Relaxed structures from a DFT study of a free-standing (001) film of 5 cation layers cut from brookite (Pbca) TiO2; indexed on a 9.2 × 5.4 × 5.1 Å cell, bare

They can include metastable forms, forms that only their symmetry keeps from distorting, and reference structures, such as a clean host or a free molecule. Many lattices were held, and may come from another functional. Learned potentials proposed many of the starting structures, and made any amorphous part.

A film (40 O and 20 Ti atoms), relaxed in r2SCAN+rVV10:
60
Lattice="5.4414 0 0 0 9.1668 0 0 0 26.9" pbc="T T F"
O 0.827 1.757 7
O 3.548 2.83 7
O 4.929 6.548 7.405
O 2.208 7.205 7.404
Ti 4.654 1.619 7.781
Ti 1.933 2.968 7.781
O 3.809 0.113 8.385
O 1.089 4.474 8.387
Ti 1.018 6.349 8.422
Ti 3.739 7.405 8.421
O 4.837 2.21 9.46
O 2.117 2.376 9.459
O 2.741 6.487 9.736
O 0.02 7.267 9.736
Ti 3.255 1.125 10.447
Ti 0.534 3.464 10.444
O 4.651 4.661 10.528
O 1.932 9.093 10.532
O 4.645 0.117 11.216
O 1.923 4.471 11.215
Ti 3.423 5.728 11.357
Ti 0.702 8.027 11.357
O 3.251 2.082 12.012
O 0.531 2.504 12.009
O 4.82 6.705 12.336
O 2.1 7.05 12.335
Ti 4.893 1.09 12.9
Ti 2.17 3.497 12.899
O 3.536 4.685 13.081
O 0.815 9.069 13.083
O 3.532 0.077 13.807
O 0.812 4.511 13.807
Ti 4.937 5.855 14.004
Ti 2.217 7.898 14.004
O 4.798 2.091 14.574
O 2.078 2.499 14.576
O 3.35 6.688 14.91
O 0.629 7.064 14.912
Ti 3.183 1.248 15.444
Ti 0.462 3.339 15.444
O 4.577 4.639 15.623
O 1.857 9.115 15.625
O 4.541 0.004 16.404
O 1.819 4.583 16.406
Ti 3.412 5.686 16.66
Ti 0.69 8.065 16.658
O 3.215 2.08 17.133
O 0.496 2.504 17.13
O 5.042 6.612 17.444
O 2.321 7.141 17.442
Ti 4.694 0.982 17.937
Ti 1.972 3.603 17.937
O 3.544 4.621 18.207
O 0.822 9.129 18.209
O 3.562 0.228 19.118
O 0.842 4.357 19.119
Ti 5.212 5.943 19.165
Ti 2.491 7.811 19.163
O 3.674 6.686 19.898
O 0.954 7.066 19.9

A film (40 O and 20 Ti atoms), relaxed in r2SCAN+rVV10:
60
Lattice="5.4414 0 0 0 9.1668 0 0 0 26.9" pbc="T T F"
O 0.868 1.755 7.014
O 3.589 2.831 7.014
O 4.98 6.554 7.39
O 2.259 7.2 7.389
Ti 4.696 1.621 7.798
Ti 1.976 2.965 7.798
O 3.843 0.114 8.419
O 1.123 4.473 8.419
Ti 1.063 6.351 8.411
Ti 3.783 7.403 8.411
O 4.894 2.214 9.466
O 2.173 2.373 9.465
O 2.789 6.486 9.722
O 0.068 7.268 9.722
Ti 3.295 1.085 10.437
Ti 0.574 3.503 10.436
O 4.675 4.662 10.545
O 1.955 9.092 10.547
O 4.674 0.111 11.226
O 1.953 4.477 11.226
Ti 3.413 5.724 11.362
Ti 0.691 8.029 11.361
O 3.312 2.082 12.013
O 0.592 2.505 12.011
O 4.839 6.695 12.33
O 2.119 7.06 12.329
Ti 4.926 1.182 12.938
Ti 2.204 3.403 12.938
O 3.558 4.669 13.097
O 0.838 9.085 13.097
O 3.558 0.086 13.803
O 0.838 4.502 13.802
Ti 4.926 5.766 13.961
Ti 2.204 7.987 13.961
O 4.839 2.112 14.569
O 2.119 2.476 14.57
O 3.312 6.665 14.887
O 0.592 7.088 14.888
Ti 3.413 1.141 15.538
Ti 0.691 3.446 15.538
O 4.675 4.695 15.674
O 1.953 9.06 15.674
O 4.675 0.078 16.354
O 1.956 4.509 16.352
Ti 3.295 5.669 16.463
Ti 0.574 8.086 16.463
O 2.79 1.903 17.178
O 0.069 2.684 17.177
O 4.894 6.798 17.434
O 2.174 6.957 17.434
Ti 1.064 1.768 18.489
Ti 3.784 2.82 18.489
O 3.844 4.698 18.481
O 1.124 9.057 18.481
Ti 4.697 6.205 19.102
Ti 1.976 7.549 19.102
O 4.98 1.97 19.51
O 2.26 2.617 19.511
O 0.868 6.339 19.886
O 3.589 7.416 19.886

A film (40 O and 20 Ti atoms), relaxed in r2SCAN+rVV10:
60
Lattice="5.4414 0 0 0 9.1668 0 0 0 27.1" pbc="T T F"
O 0.836 1.764 6.988
O 3.557 2.825 6.988
O 4.959 6.551 7.41
O 2.238 7.205 7.41
Ti 4.667 1.622 7.775
Ti 1.947 2.968 7.775
O 3.834 0.114 8.394
O 1.114 4.476 8.395
Ti 1.048 6.351 8.429
Ti 3.768 7.406 8.428
O 4.855 2.225 9.448
O 2.134 2.365 9.447
O 2.77 6.489 9.741
O 0.049 7.269 9.742
Ti 3.278 1.124 10.44
Ti 0.557 3.469 10.438
O 4.68 4.669 10.542
O 1.962 9.089 10.546
O 4.676 0.125 11.21
O 1.954 4.466 11.209
Ti 3.444 5.73 11.366
Ti 0.722 8.027 11.366
O 3.279 2.09 11.998
O 0.559 2.5 11.995
O 4.831 6.719 12.344
O 2.11 7.039 12.344
Ti 4.923 1.096 12.89
Ti 2.2 3.494 12.889
O 3.549 4.69 13.097
O 0.829 9.067 13.098
O 3.541 0.084 13.79
O 0.821 4.507 13.789
Ti 4.957 5.882 14.02
Ti 2.236 7.874 14.02
O 4.802 2.124 14.548
O 2.082 2.469 14.55
O 3.372 6.699 14.927
O 0.651 7.057 14.929
Ti 3.213 1.227 15.403
Ti 0.493 3.364 15.403
O 4.652 4.689 15.657
O 1.932 9.069 15.659
O 4.612 0.07 16.341
O 1.889 4.523 16.343
Ti 3.453 5.665 16.71
Ti 0.731 8.092 16.71
O 3.202 2.049 17.128
O 0.483 2.54 17.127
O 4.852 6.829 17.601
O 2.132 6.929 17.6
Ti 4.785 1.053 17.869
Ti 2.064 3.539 17.87
O 0.84 0.011 18.165
O 3.564 4.576 18.163
O 3.755 0.148 19.099
O 1.036 4.444 19.101
Ti 0.704 6.229 19.132
Ti 3.424 7.53 19.131
O 4.707 6.707 20.112
O 1.986 7.052 20.112

A film (40 O and 20 Ti atoms), relaxed in r2SCAN+rVV10:
60
Lattice="5.4414 0 0 0 9.1668 0 0 0 27.1" pbc="T T F"
O 0.855 1.751 6.978
O 3.576 2.82 6.977
O 4.968 6.542 7.385
O 2.247 7.198 7.385
Ti 4.686 1.615 7.765
Ti 1.965 2.957 7.764
O 3.842 0.108 8.39
O 1.122 4.465 8.389
Ti 1.056 6.342 8.403
Ti 3.776 7.397 8.403
O 4.88 2.214 9.433
O 2.16 2.358 9.433
O 2.78 6.48 9.715
O 0.059 7.259 9.715
Ti 3.292 1.091 10.414
Ti 0.571 3.482 10.413
O 4.683 4.66 10.524
O 1.964 9.079 10.526
O 4.682 0.111 11.193
O 1.96 4.462 11.193
Ti 3.43 5.719 11.346
Ti 0.709 8.02 11.346
O 3.302 2.076 11.984
O 0.582 2.495 11.982
O 4.835 6.698 12.323
O 2.114 7.042 12.322
Ti 4.926 1.138 12.892
Ti 2.204 3.433 12.892
O 3.557 4.67 13.074
O 0.837 9.069 13.075
O 3.556 0.062 13.764
O 0.836 4.51 13.764
Ti 4.945 5.794 13.966
Ti 2.224 7.944 13.966
O 4.839 2.088 14.542
O 2.118 2.485 14.544
O 3.309 6.646 14.892
O 0.588 7.092 14.894
Ti 3.352 1.185 15.477
Ti 0.631 3.387 15.477
O 4.659 4.642 15.632
O 1.939 9.096 15.632
O 4.556 0.027 16.353
O 1.836 4.547 16.351
Ti 3.239 5.535 16.443
Ti 0.517 8.206 16.442
O 2.93 1.993 17.12
O 0.209 2.579 17.12
O 2.844 6.835 17.709
O 0.123 6.906 17.708
O 4.051 4.673 18.362
O 1.33 9.07 18.362
Ti 1.295 1.761 18.469
Ti 4.015 2.814 18.468
Ti 4.422 6.347 19.099
Ti 1.701 7.396 19.099
O 5.238 2.008 19.501
O 2.517 2.568 19.501
O 0.463 6.511 20.123
O 3.185 7.234 20.122
